Relaxed surfaces of CaV3O6 (P42/nmc)

Miller indices refer to the conventional cell with roughly a = 7.5 Å, c = 7.5 Å. A slab's termination, or an adsorbate's site, needn't be the most stable one. Unless it was free, the lattice is the bulk crystal's, which may come from another functional.

A (110) slab with S added as an adsorbate (8 Ca, 48 O, 1 S and 24 V atoms, net moment 38 μB), relaxed in r2SCAN with the first 40 atoms held:
81
Lattice="7.5042 0 0 0 10.4732 0 0 0 24.8989" pbc="T T F"
O 7.204 1.193 6.305
O 4.052 4.044 6.305
O 0.3 6.429 6.305
O 3.452 9.281 6.305
O 1.876 2.618 6.782
O 5.628 7.855 6.782
Ca 5.469 0.007 7.247
Ca 2.036 5.244 7.247
Ca 5.788 5.229 7.247
Ca 1.716 10.466 7.247
V 0.094 2.492 7.342
V 3.659 2.745 7.342
V 7.411 7.728 7.342
V 3.846 7.982 7.342
O 5.628 2.618 7.931
O 1.876 7.855 7.931
O 3.536 0.986 8.154
O 0.216 4.251 8.154
O 3.968 6.222 8.154
O 7.288 9.487 8.154
O 0.629 1.594 8.887
O 3.124 3.643 8.887
O 6.876 6.831 8.887
O 4.381 8.879 8.887
V 0 0 9.894
V 3.752 0 9.894
O 5.628 0.653 9.894
V 1.876 2.618 9.894
V 5.628 2.618 9.894
O 5.628 4.584 9.894
V 0 5.237 9.894
V 3.752 5.237 9.894
O 1.876 5.889 9.894
V 1.876 7.855 9.894
V 5.628 7.855 9.894
O 1.876 9.82 9.894
O 3.122 1.61 10.902
O 0.63 3.627 10.902
O 4.382 6.846 10.902
O 6.874 8.864 10.902
O 3.466 4.193 11.437
O 7.222 6.23 11.531
O 4.033 9.468 11.459
O 0.257 0.951 11.595
O 5.678 2.648 11.868
O 1.837 7.886 11.877
Ca 5.413 5.128 12.414
Ca 1.652 5.23 12.445
V 3.754 7.873 12.42
V 3.779 2.628 12.461
Ca 2.082 10.424 12.453
Ca 5.902 10.418 12.549
V 0.002 2.607 12.608
V 7.479 7.788 12.597
O 1.918 2.664 13.237
O 5.596 7.949 13.224
O 3.515 6.201 13.404
O 4.019 0.977 13.462
O 7.253 4.243 13.568
O 0.443 9.378 13.845
O 4.2 3.69 14.061
O 3.197 8.935 14.102
O 0.668 6.718 14.288
O 6.832 1.523 14.352
V 2.742 2.795 14.97
V 3.689 5.396 15.036
V 4.771 7.924 14.966
V 1.703 8.103 15.016
V 3.799 0.197 15.112
V 7.214 5.187 15.099
O 2.025 0.947 15.321
O 5.497 6.089 15.265
V 0.359 0.11 15.41
O 2.108 4.334 15.561
O 5.274 9.487 15.589
O 3.199 7.102 15.777
V 6.063 2.202 15.86
O 4.285 1.93 15.974
O 6.555 3.79 16.193
O 1.146 8.966 16.322
S 6.973 0.948 17.367

A (110) slab (8 Ca, 48 O and 24 V atoms, net moment 38 μB), relaxed in r2SCAN with the first 40 atoms held:
80
Lattice="7.5042 0 0 0 10.4732 0 0 0 24.8989" pbc="T T F"
O 7.204 1.193 6.305
O 4.052 4.044 6.305
O 0.3 6.429 6.305
O 3.452 9.281 6.305
O 1.876 2.618 6.782
O 5.628 7.855 6.782
Ca 5.469 0.007 7.247
Ca 2.036 5.244 7.247
Ca 5.788 5.229 7.247
Ca 1.716 10.466 7.247
V 0.094 2.492 7.342
V 3.659 2.745 7.342
V 7.411 7.728 7.342
V 3.846 7.982 7.342
O 5.628 2.618 7.931
O 1.876 7.855 7.931
O 3.536 0.986 8.154
O 0.216 4.251 8.154
O 3.968 6.222 8.154
O 7.288 9.487 8.154
O 0.629 1.594 8.887
O 3.124 3.643 8.887
O 6.876 6.831 8.887
O 4.381 8.879 8.887
V 0 0 9.894
V 3.752 0 9.894
O 5.628 0.653 9.894
V 1.876 2.618 9.894
V 5.628 2.618 9.894
O 5.628 4.584 9.894
V 0 5.237 9.894
V 3.752 5.237 9.894
O 1.876 5.889 9.894
V 1.876 7.855 9.894
V 5.628 7.855 9.894
O 1.876 9.82 9.894
O 3.122 1.61 10.902
O 0.63 3.627 10.902
O 4.382 6.846 10.902
O 6.874 8.864 10.902
O 3.478 4.217 11.448
O 4.032 9.453 11.454
O 0.269 0.974 11.551
O 7.238 6.208 11.552
O 5.66 2.634 11.858
O 1.847 7.866 11.863
V 3.752 2.634 12.423
Ca 5.408 5.19 12.438
V 3.753 7.865 12.445
Ca 2.101 10.411 12.432
Ca 1.633 5.184 12.5
Ca 5.873 10.406 12.532
V 0.009 2.552 12.59
V 7.492 7.787 12.596
O 1.91 2.699 13.227
O 5.595 7.887 13.234
O 4.014 0.995 13.421
O 3.488 6.203 13.421
O 7.067 4.106 13.692
O 0.413 9.357 13.677
O 4.282 3.729 14.112
O 3.223 8.976 14.11
O 6.811 1.491 14.224
O 0.694 6.729 14.239
V 2.658 2.787 15.005
V 5.789 2.88 15.01
V 4.895 7.98 15.044
V 1.746 8.108 15.014
V 3.832 0.274 15.083
V 3.698 5.493 15.097
V 7.321 5.231 15.23
V 0.21 10.469 15.202
O 1.989 0.929 15.327
O 5.543 6.104 15.364
O 5.456 9.727 15.426
O 2.045 4.42 15.499
O 4.263 2.002 15.836
O 3.235 7.215 15.835
O 0.957 8.953 16.244
O 6.588 3.633 16.258

A (110) slab with OH added as an adsorbate (8 Ca, 1 H, 49 O and 24 V atoms, net moment 39 μB), relaxed in r2SCAN with the first 40 atoms held:
82
Lattice="7.5042 0 0 0 10.4732 0 0 0 24.8989" pbc="T T F"
O 4.586 1.675 6.273
O 6.67 3.562 6.273
O 2.918 6.912 6.273
O 0.834 8.798 6.273
O 1.869 0.755 6.98
O 1.883 4.482 6.98
O 5.635 5.992 6.98
O 5.621 9.718 6.98
V 3.828 0.144 7.226
V 5.628 2.618 7.243
V 7.429 5.093 7.226
V 3.676 5.381 7.226
V 1.876 7.855 7.243
V 0.076 10.329 7.226
V 1.876 2.618 7.405
V 5.628 7.855 7.405
O 6.851 1.577 8.174
O 4.406 3.66 8.174
O 0.654 6.814 8.174
O 3.098 8.896 8.174
O 3.99 0.996 8.855
O 7.266 4.24 8.855
O 3.514 6.233 8.855
O 0.238 9.477 8.855
O 1.876 2.618 9.234
O 5.628 7.855 9.234
Ca 2.078 0 9.887
Ca 5.83 0 9.887
V 0 2.618 9.887
V 3.752 2.618 9.887
Ca 1.675 5.237 9.887
Ca 5.427 5.237 9.887
V 0 7.855 9.887
V 3.752 7.855 9.887
O 5.628 2.618 10.54
O 1.876 7.855 10.54
O 0.258 1.015 10.902
O 3.494 4.221 10.902
O 7.246 6.252 10.902
O 4.01 9.458 10.902
O 0.622 3.655 11.434
O 3.117 1.6 11.49
O 4.36 6.814 11.483
O 6.902 8.876 11.464
V 1.819 2.607 12.434
O 1.89 5.876 12.432
V 5.646 7.824 12.371
O 5.625 0.61 12.492
V 5.665 2.583 12.529
O 5.62 4.579 12.533
V 0.006 5.184 12.524
V 1.894 7.825 12.481
O 1.875 9.862 12.506
V 0.014 10.466 12.509
V 3.766 10.459 12.506
V 3.718 5.208 12.56
O 6.867 6.805 13.444
O 4.365 8.763 13.442
O 0.552 1.635 13.453
O 3.126 3.53 13.477
O 0.296 4.26 14.083
O 7.288 9.463 14.208
O 3.635 0.833 14.319
O 3.828 6.042 14.445
O 1.88 7.933 14.373
O 5.648 2.621 14.466
V 3.664 2.62 14.999
V 7.376 7.701 14.974
V 3.767 7.846 14.97
Ca 1.746 10.369 15.128
V 0.029 2.404 15.202
Ca 5.444 10.237 15.248
Ca 5.809 5.046 15.268
O 1.887 2.42 15.54
O 5.644 7.811 15.546
Ca 1.902 4.9 15.563
O 7.186 1.005 16.071
O 0.436 6.569 16.079
O 3.444 9.077 16.115
O 4.013 3.804 16.171
O 7.307 3.823 16.571
H 7.241 3.446 17.451

A (110) slab with OH added as an adsorbate (8 Ca, 1 H, 49 O and 24 V atoms, net moment 39 μB), relaxed in RPBE with the first 56 atoms held:
82
Lattice="7.6558 0 0 0 10.62 0 0 0 25.02" pbc="T T F"
O 4.693 1.669 6.258
O 6.79 3.641 6.258
O 2.963 6.979 6.258
O 0.865 8.951 6.258
O 1.86 0.804 6.984
O 1.968 4.506 6.984
O 5.796 6.114 6.984
O 5.688 9.816 6.984
V 3.875 0.191 7.231
V 5.742 2.655 7.229
V 7.609 5.119 7.231
V 3.781 5.501 7.231
V 1.914 7.965 7.229
V 0.047 10.429 7.231
V 1.914 2.655 7.397
V 5.742 7.965 7.397
O 6.931 1.578 8.17
O 4.552 3.732 8.17
O 0.725 6.888 8.17
O 3.103 9.042 8.17
O 4.057 1.012 8.901
O 7.426 4.298 8.901
O 3.598 6.322 8.901
O 0.229 9.608 8.901
O 1.914 2.655 9.262
O 5.742 7.965 9.262
Ca 2.101 0 9.928
Ca 5.929 0 9.928
V 0 2.655 9.928
V 3.828 2.655 9.928
Ca 1.727 5.31 9.928
Ca 5.555 5.31 9.928
V 0 7.965 9.928
V 3.828 7.965 9.928
O 5.742 2.655 10.594
O 1.914 7.965 10.594
O 0.25 1.022 10.95
O 3.578 4.288 10.95
O 7.406 6.332 10.95
O 4.078 9.598 10.95
O 3.161 1.642 11.57
O 0.667 3.668 11.57
O 4.495 6.952 11.57
O 6.989 8.978 11.57
V 0 0 12.583
V 3.828 0 12.583
O 5.742 0.666 12.583
V 1.914 2.655 12.583
V 5.742 2.655 12.583
O 5.742 4.644 12.583
V 0 5.31 12.583
V 3.828 5.31 12.583
O 1.914 5.976 12.583
V 1.914 7.965 12.583
V 5.742 7.965 12.583
O 1.914 9.954 12.583
O 0.657 1.612 13.566
O 3.246 3.619 13.566
O 6.968 6.907 13.609
O 4.488 8.946 13.607
O 0.299 4.341 14.207
O 7.445 9.581 14.346
O 3.72 0.84 14.502
O 2 8.12 14.484
O 5.778 2.674 14.561
O 3.955 6.186 14.721
V 3.762 2.651 15.099
V 7.452 7.829 15.148
V 3.781 7.984 15.112
V 0.089 2.471 15.3
Ca 1.792 10.511 15.282
Ca 5.915 5.008 15.408
Ca 5.59 10.424 15.407
O 1.944 2.503 15.641
Ca 1.947 4.989 15.695
O 5.848 8.008 15.822
O 7.371 1.067 16.201
O 0.536 6.74 16.213
O 3.541 9.166 16.341
O 4.115 3.768 16.352
O 7.484 3.884 16.742
H 7.405 3.463 17.61
